Relaxed point defects in Zn4TeSe3 (P-43m)

Each is one defect in a periodic cell, named by the atoms that it adds and removes. Nearby atoms may have rearranged, and its site needn't be the most stable one. Unless it was free, the lattice is the bulk crystal's, which may come from another functional.

Zn in place of one Se atom (Se17Te6Zn25, charge +4), loosely relaxed in r2SCAN+rVV10:
48
Lattice="-5.7541 -5.7541 5.7541 -5.7541 5.7541 5.7541 -5.7541 0 -11.5081" pbc="T T T"
Zn -10.199 -1.738 -7.035
Zn -7.639 1.187 -6.791
Te -5.626 0.082 -5.808
Te -11.433 -5.712 -5.708
Se -8.464 -2.793 -5.747
Te -11.472 0.008 -5.68
Se -8.695 2.96 -5.662
Zn -9.434 -4.56 -4.535
Zn -7.036 -1.417 -4.22
Zn -10.028 1.518 -4.164
Zn -12.958 4.116 -4.217
Se -2.885 0.013 -2.87
Se -8.505 0.065 -2.937
Se -5.707 2.844 -2.878
Se -14.451 0.098 -2.76
Se -11.456 2.91 -2.824
Zn -7.091 -4.215 -1.468
Zn -4.213 -1.492 -1.482
Zn -12.888 1.518 -1.484
Zn -7.201 1.546 -1.451
Zn -9.938 4.273 -1.501
Zn -9.53 -1.163 -1.199
Se -8.522 -2.91 0.02
Te -11.477 -0.05 -0.035
Te -5.749 -0.023 -0.022
Se -8.61 2.897 -0.008
Zn -1.847 1.184 1.218
Zn -9.991 1.509 1.45
Zn -9.95 -4.206 1.506
Zn -12.885 -1.522 1.531
Zn -7.247 -1.444 1.499
Zn -7.298 4.318 1.459
Zn -4.598 1.539 1.575
Se -5.772 -2.846 2.861
Se -2.993 -0.006 2.936
Se -8.588 0.053 2.861
Se -11.413 2.885 2.876
Se -14.216 -0.027 2.952
Se -5.88 2.961 2.959
Zn -10.189 -1.271 4.027
Zn -7.226 -4.26 4.118
Zn -4.199 4.142 4.157
Zn -7.268 1.484 4.327
Se -8.739 -2.868 5.783
Te -11.46 -0.001 5.807
Se -8.62 2.888 5.796
Zn -7.69 -1.055 6.957
Zn -10.036 1.545 7.255

Zn in place of one Se atom (Se17Te6Zn25, charge -2), relaxed in r2SCAN+rVV10:
48
Lattice="-5.7541 -5.7541 5.7541 -5.7541 5.7541 5.7541 -5.7541 0 -11.5081" pbc="T T T"
Zn -7.245 -1.377 -9.993
Se -8.612 0.059 -8.544
Zn -7.154 1.785 -6.997
Se -8.521 -2.871 -5.867
Te -5.738 -0.046 -5.729
Te -11.411 -5.546 -5.557
Se -8.818 2.903 -5.622
Zn -7.247 -1.495 -4.262
Zn -10.091 1.399 -4.199
Zn -4.23 1.403 -4.234
Zn -9.84 -3.705 -3.974
Zn -11.922 -2.906 -3.039
Se -5.828 2.82 -2.978
Se -8.694 -0.116 -2.861
Se -2.839 -0.084 -2.851
Se -11.546 2.876 -2.887
Zn -10.032 -2.269 -1.734
Zn -7.303 1.42 -1.578
Zn -10.018 4.285 -1.562
Zn -7.224 -4.323 -1.475
Zn -4.296 -1.55 -1.507
Zn -12.957 1.391 -1.534
Zn -15.824 -1.369 -1.416
Te -11.419 -0.242 -0.222
Se -8.653 2.844 -0.065
Te -5.766 -0.001 -0.013
Se -8.549 -2.973 0.097
Zn -10.101 1.388 1.329
Zn -13.03 -1.455 1.415
Zn -7.257 4.211 1.436
Zn -7.24 -1.473 1.518
Zn -4.224 1.482 1.519
Se -14.356 0.02 2.842
Se -8.664 0.036 2.834
Se -11.509 2.795 2.838
Se -5.775 -2.882 2.892
Se -5.74 2.924 2.872
Zn -10.12 -1.511 4.097
Zn -7.237 1.538 4.241
Zn -7.217 -4.314 4.31
Zn -4.255 -1.472 4.252
Se -8.804 -2.926 5.547
Te -11.469 -0.035 5.747
Te -5.827 -0.005 5.709
Se -8.616 2.912 5.77
Zn -7.396 -1.615 7.043
Zn -10.025 1.527 7.261
Se -8.674 -0.003 8.573

Zn in place of one Se atom (Se17Te6Zn25, charge -4), loosely relaxed in r2SCAN+rVV10:
48
Lattice="-5.7541 -5.7541 5.7541 -5.7541 5.7541 5.7541 -5.7541 0 -11.5081" pbc="T T T"
Zn -7.216 -1.445 -10.036
Se -8.634 -0.092 -8.602
Zn -6.796 1.939 -7.077
Se -8.629 -2.886 -5.726
Te -5.77 -0.09 -5.688
Se -8.651 2.912 -5.707
Zn -9.969 1.487 -4.263
Zn -7.361 -1.442 -4.196
Zn -10.008 -3.935 -3.855
Zn -12.376 -3.509 -3.693
Zn -12.481 -1.12 -3.664
Se -2.854 -0.089 -2.875
Se -5.759 2.842 -2.946
Se -11.507 2.868 -2.883
Se -5.836 -2.902 -2.834
Se -8.731 -0.016 -2.809
Se -14.43 0.15 -2.826
Zn -10.839 -2.236 -2.204
Zn -7.28 1.462 -1.593
Zn -4.316 -1.525 -1.505
Zn -10.019 4.265 -1.499
Zn -7.331 -4.264 -1.386
Zn -12.949 1.523 -1.371
Te -11.386 -0.076 -0.093
Se -8.718 -2.856 0.002
Te -17.14 -0.029 -0.002
Te -5.789 -0.014 -0.014
Se -8.619 2.855 -0.007
Zn -12.968 -1.412 1.432
Zn -4.127 1.408 1.423
Zn -7.206 4.243 1.441
Zn -9.965 -4.323 1.461
Zn -7.321 -1.55 1.472
Zn -10.132 1.497 1.461
Se -8.661 0.033 2.846
Se -5.7 2.832 2.76
Se -5.817 -2.898 2.877
Se -14.34 -0.039 2.903
Zn -9.996 -1.588 4.193
Zn -7.229 1.525 4.188
Zn -4.25 4.223 4.206
Zn -7.234 -4.349 4.315
Zn -4.268 -1.543 4.26
Se -8.594 -2.874 5.688
Te -11.453 -0.012 5.727
Te -5.756 0.077 5.674
Se -8.626 2.884 5.715
Zn -10.029 1.543 7.248

Zn in place of one Se atom (Se17Te6Zn25, charge +3, atomic moments summing to 0.5 μB), relaxed in r2SCAN+rVV10:
48
Lattice="-5.7541 -5.7541 5.7541 -5.7541 5.7541 5.7541 -5.7541 0 -11.5081" pbc="T T T"
Zn -7.544 1.344 -7.022
Te -5.681 0.093 -5.865
Se -8.495 -2.813 -5.782
Te -11.566 -5.665 -5.66
Te -11.512 -0.06 -5.662
Se -8.706 2.929 -5.687
Zn -9.493 -4.58 -4.586
Zn -7.082 -1.424 -4.282
Zn -10.058 1.49 -4.207
Zn -12.861 -3.982 -3.951
Se -8.524 0.053 -2.957
Se -2.891 -0.011 -2.889
Se -11.49 2.911 -2.878
Se -14.458 0.073 -2.774
Zn -7.122 -4.223 -1.511
Zn -4.252 -1.485 -1.487
Zn -12.896 1.511 -1.513
Zn -7.212 1.547 -1.491
Zn -9.978 4.249 -1.517
Zn -9.531 -1.173 -1.204
Te -11.483 -0.059 -0.052
Se -8.527 -2.92 0.022
Te -5.792 -0.023 -0.029
Se -8.624 2.886 -0.016
Zn -9.981 -4.249 1.483
Zn -12.906 -1.544 1.505
Zn -7.223 -1.474 1.531
Zn -10 1.49 1.455
Zn -4.494 1.503 1.523
Zn -7.266 4.266 1.486
Se -11.442 2.896 2.842
Se -11.447 -2.899 2.869
Se -5.766 -2.882 2.89
Se -14.255 -0.041 2.912
Se -8.609 0.023 2.872
Se -3.004 -0.021 2.87
Se -5.832 2.904 2.966
Zn -7.293 -4.25 4.17
Zn -10.086 -1.379 4.159
Zn -4.27 4.224 4.243
Zn -7.275 1.455 4.338
Zn -4.362 -1.62 4.363
Se -8.729 -2.929 5.769
Te -11.49 -0.005 5.783
Se -8.644 2.882 5.773
Zn -7.583 -1.272 7.129
Zn -10.038 1.526 7.241
Zn -7.292 4.184 7.289

Zn in place of one Se atom (Se17Te6Zn25, charge -3, atomic moments summing to 0.5 μB), loosely relaxed in r2SCAN+rVV10:
48
Lattice="-5.7541 -5.7541 5.7541 -5.7541 5.7541 5.7541 -5.7541 0 -11.5081" pbc="T T T"
Zn -7.237 -1.464 -10.015
Zn -7.351 1.422 -7.319
Te -5.757 -0.016 -5.778
Se -8.625 2.886 -5.768
Te -11.416 -5.719 -5.653
Se -8.591 -2.879 -5.73
Zn -7.25 -1.449 -4.263
Zn -9.984 1.528 -4.311
Zn -9.892 -3.967 -3.852
Zn -12.537 -1.006 -3.597
Zn -12.125 -3.302 -3.371
Se -2.892 -0.067 -2.893
Se -8.645 0.027 -2.913
Se -5.729 2.838 -2.905
Se -11.515 2.856 -2.879
Zn -10.419 -1.85 -2.417
Zn -4.319 -1.529 -1.523
Zn -7.266 1.478 -1.54
Zn -10.008 4.252 -1.52
Zn -7.299 -4.29 -1.423
Zn -12.951 1.497 -1.373
Se -8.7 -2.85 -0.061
Te -11.367 -0.125 -0.139
Te -5.786 -0.021 -0.009
Se -8.63 2.857 0.002
Zn -9.97 -4.271 1.432
Zn -12.911 -1.478 1.407
Zn -10.096 1.44 1.446
Zn -4.176 1.45 1.441
Zn -7.326 -1.552 1.465
Zn -7.217 4.262 1.456
Se -5.716 2.871 2.806
Se -5.886 -2.939 2.899
Se -3.047 -0.209 2.902
Se -14.297 -0.09 2.87
Se -8.652 0.007 2.863
Se -11.56 2.83 2.877
Zn -7.242 1.532 4.19
Zn -9.946 -1.606 4.264
Zn -4.386 -1.633 4.341
Zn -4.291 4.271 4.279
Zn -7.303 -4.372 4.354
Te -11.451 -0.021 5.731
Te -5.792 0.077 5.702
Se -8.639 2.888 5.721
Se -8.546 -2.865 5.798
Zn -10.073 1.571 7.241
Se -8.744 0.184 8.719

Zn in place of one Te atom (Se18Te5Zn25, charge -2), relaxed in r2SCAN+rVV10:
48
Lattice="-5.7541 -5.7541 5.7541 -5.7541 5.7541 5.7541 -5.7541 0 -11.5081" pbc="T T T"
Zn -6.781 -0.83 -9.644
Zn -7.308 1.571 -7.285
Te -5.857 -0.055 -5.837
Se -8.78 -3.047 -5.727
Se -8.612 2.909 -5.727
Zn -7.362 -1.594 -4.369
Zn -12.974 -1.565 -4.281
Zn -10.023 1.506 -4.29
Se -3.016 -0.038 -3.066
Se -11.499 -3.04 -3.019
Se -5.786 -2.876 -2.912
Se -8.665 -0.051 -2.92
Se -5.72 2.826 -2.855
Se -11.458 2.875 -2.832
Zn -10.139 -1.574 -1.619
Zn -7.241 -4.239 -1.481
Zn -4.232 -1.509 -1.514
Zn -7.269 1.421 -1.52
Zn -13.011 1.565 -1.491
Zn -9.964 4.178 -1.405
Zn -15.463 -0.758 -1.029
Zn -0.423 -0.148 -0.33
Se -8.684 -2.859 -0.045
Te -11.53 -0.036 -0.028
Te -5.736 0.009 -0.005
Se -8.578 2.806 0.049
Zn -15.986 0.367 1.253
Zn -10.119 -4.293 1.36
Zn -12.951 -1.554 1.54
Zn -7.256 -1.476 1.467
Zn -10.04 1.446 1.496
Zn -7.181 4.236 1.535
Zn -4.345 1.599 1.558
Se -5.809 -2.896 2.834
Se -8.62 0.009 2.891
Se -14.314 -0.112 2.974
Se -3.027 0.048 2.973
Se -5.693 3.036 3.012
Zn -7.324 -4.414 4.131
Zn -4.308 -1.578 4.308
Zn -10.002 -1.483 4.291
Zn -7.233 1.599 4.254
Se -8.65 -2.913 5.721
Te -5.783 0.005 5.739
Te -11.482 0.038 5.769
Se -8.512 3.043 5.756
Zn -9.936 1.629 7.167
Se -8.529 0.083 8.514

Zn in place of one Te atom (Se18Te5Zn25, charge -4), loosely relaxed in r2SCAN+rVV10:
48
Lattice="-5.7541 -5.7541 5.7541 -5.7541 5.7541 5.7541 -5.7541 0 -11.5081" pbc="T T T"
Zn -6.653 -0.896 -9.903
Se -8.636 0.072 -8.6
Zn -7.249 1.59 -7.268
Zn -9.935 -1.458 -7.249
Te -5.763 -0.015 -5.805
Se -8.7 -2.922 -5.742
Se -8.592 2.863 -5.681
Zn -10.778 -5.008 -5.025
Zn -7.288 -1.543 -4.375
Zn -10.022 1.486 -4.264
Zn -13.009 -1.447 -4.155
Se -11.49 -2.894 -2.919
Se -2.879 -0.056 -2.886
Se -8.62 -0.041 -2.891
Se -14.37 0.065 -2.852
Se -5.713 2.842 -2.865
Se -11.454 2.847 -2.829
Zn -4.239 -1.597 -1.576
Zn -7.308 -4.35 -1.521
Zn -10.093 -1.517 -1.53
Zn -7.226 1.445 -1.509
Zn -13.024 1.573 -1.475
Zn -9.945 4.239 -1.504
Zn -15.727 -0.936 -0.902
Te -5.701 -0.037 -0.061
Se -8.646 -2.876 -0.019
Te -11.548 -0.022 0.01
Se -8.62 2.799 -0.003
Zn -9.985 -4.352 1.478
Zn -7.225 -1.481 1.453
Zn -10.041 1.447 1.486
Zn -4.268 1.51 1.495
Zn -13.016 -1.506 1.59
Zn -7.265 4.172 1.554
Se -5.705 -2.78 2.819
Se -14.439 -0.005 2.839
Se -11.568 2.825 2.834
Se -8.647 -0.042 2.861
Se -5.739 2.834 2.873
Zn -7.253 1.513 4.235
Zn -10.041 -1.474 4.31
Zn -6.583 -3.953 4.904
Zn -6.599 5.159 4.972
Te -5.769 -0.012 5.75
Se -8.645 2.84 5.708
Se -8.66 -2.781 5.804
Te -11.564 -0.01 5.8
Zn -9.983 1.512 7.227

Zn in place of one Te atom (Se18Te5Zn25, charge -3, atomic moments summing to 0.5 μB), relaxed in r2SCAN+rVV10:
48
Lattice="-5.7541 -5.7541 5.7541 -5.7541 5.7541 5.7541 -5.7541 0 -11.5081" pbc="T T T"
Zn -6.701 -0.887 -9.674
Zn -7.277 1.57 -7.298
Zn -10.03 -1.525 -7.23
Te -5.816 -0.044 -5.835
Se -8.765 -2.987 -5.734
Se -8.572 2.865 -5.701
Zn -10.378 -5.196 -4.641
Zn -7.334 -1.573 -4.371
Zn -10.025 1.505 -4.282
Zn -12.997 -1.497 -4.241
Se -11.501 -2.961 -2.989
Se -2.959 0.012 -2.998
Se -5.787 -2.885 -2.919
Se -8.639 -0.035 -2.91
Se -5.715 2.835 -2.856
Se -11.44 2.834 -2.785
Zn -10.117 -1.535 -1.596
Zn -7.278 -4.265 -1.512
Zn -4.21 -1.53 -1.55
Zn -7.246 1.437 -1.508
Zn -13.04 1.552 -1.473
Zn -9.931 4.207 -1.443
Zn -15.55 -0.898 -0.982
Se -8.675 -2.853 -0.043
Te -11.539 -0.036 -0.007
Te -5.722 -0.023 -0.036
Se -8.588 2.811 0.04
Zn -10.079 -4.304 1.39
Zn -7.249 -1.476 1.464
Zn -10.041 1.447 1.488
Zn -4.318 1.559 1.516
Zn -12.973 -1.542 1.566
Zn -7.22 4.235 1.554
Se -5.781 -2.856 2.828
Se -14.363 -0.061 2.906
Se -8.638 -0.009 2.881
Se -2.972 0.051 2.938
Se -5.714 2.949 2.933
Zn -7.257 1.587 4.24
Zn -7.171 -4.336 4.322
Zn -10.025 -1.474 4.304
Zn -6.251 5.366 5.359
Se -8.653 -2.853 5.748
Te -5.786 0.019 5.732
Se -8.569 2.975 5.738
Te -11.532 0.034 5.77
Zn -9.957 1.588 7.174
Se -8.582 0.071 8.573

One interstitial Zn atom (Se36Te12Zn49, charge +2), relaxed in r2SCAN+rVV10:
97
Lattice="5.7541 11.5081 5.7541 5.7541 5.7541 -11.5081 -5.7541 11.5081 -5.7541" pbc="T T T"
Zn 1.319 18.761 -15.761
Zn 1.41 15.641 -12.92
Zn 4.24 18.764 -12.837
Se 2.905 14.361 -11.503
Te 0.021 17.273 -11.523
Se 2.838 20.157 -11.468
Zn -1.482 15.755 -10.063
Zn 4.243 10.006 -10.048
Zn 1.479 12.986 -10.033
Zn 7.238 13.026 -10.011
Zn 4.272 15.767 -10.003
Zn 1.484 18.739 -9.975
Zn 7.238 18.751 -9.99
Zn 4.272 21.513 -9.996
Se 5.755 25.869 -8.666
Se 5.716 8.66 -8.603
Se 2.894 11.525 -8.646
Se 8.595 11.541 -8.599
Se 0.015 14.399 -8.644
Se 5.75 14.384 -8.621
Se 2.883 17.251 -8.622
Se -0.003 20.134 -8.621
Se 5.753 20.132 -8.623
Se 2.886 23.011 -8.635
Zn 1.636 9.882 -7.391
Zn -1.473 12.979 -7.361
Zn 4.245 7.215 -7.258
Zn 7.264 15.77 -7.254
Zn 1.508 21.522 -7.252
Zn 7.247 21.524 -7.254
Zn 4.268 24.498 -7.253
Zn 7.229 10.031 -7.224
Zn 4.282 12.995 -7.233
Zn 1.505 15.77 -7.242
Zn 4.27 18.747 -7.236
Zn 9.994 18.753 -7.236
Te 0.057 11.428 -5.823
Se 2.885 14.382 -5.757
Se 8.626 14.374 -5.755
Te 5.759 17.241 -5.773
Te 0.015 17.27 -5.764
Se 2.876 20.128 -5.759
Se 8.617 20.132 -5.757
Te 5.758 23.008 -5.767
Se 2.883 25.887 -5.773
Se 2.888 8.615 -5.743
Te 5.747 11.509 -5.733
Se -2.895 14.39 -5.74
Zn 1.478 7.229 -4.278
Zn -1.472 9.888 -4.282
Zn 4.28 10.005 -4.255
Zn -1.451 12.968 -4.319
Zn 1.594 12.955 -4.284
Zn 7.257 12.988 -4.259
Zn 4.297 15.753 -4.272
Zn 10 15.759 -4.278
Zn 7.237 18.723 -4.285
Zn 1.484 18.771 -4.259
Zn 4.265 21.513 -4.297
Zn -1.518 15.929 -4.245
Se 2.915 5.766 -2.909
Se 0.013 8.607 -2.857
Se -2.88 11.522 -2.88
Se 2.889 11.486 -2.864
Se -0.022 14.381 -2.872
Se 5.765 14.374 -2.884
Se 2.904 17.268 -2.912
Se 8.629 17.251 -2.89
Se -0.005 20.139 -2.879
Se 5.749 20.124 -2.896
Se 2.871 22.995 -2.896
Zn 1.372 4.383 -1.673
Zn -1.494 7.201 -1.492
Zn 4.262 7.26 -1.476
Zn 1.499 10.009 -1.481
Zn 4.301 12.984 -1.504
Zn 7.251 15.763 -1.506
Zn 4.279 18.739 -1.488
Zn -1.486 18.772 -1.486
Zn 1.487 21.511 -1.504
Zn 1.655 15.869 -1.391
Te 0.02 5.741 0.015
Se 2.876 8.632 0.007
Te 0.019 11.49 0.019
Te 5.762 11.485 -0.01
Se 2.898 14.34 0.003
Te -0.019 17.233 -0.023
Te 5.757 17.243 -0.008
Se 2.863 20.113 -0.017
Zn 7.258 12.98 1.449
Zn 4.268 10.024 1.488
Zn 4.267 15.76 1.482
Zn 1.487 18.705 1.472
Se 5.747 14.343 2.85
Se 2.884 11.507 2.873
Se 2.882 17.243 2.864
Te 5.735 11.481 5.726
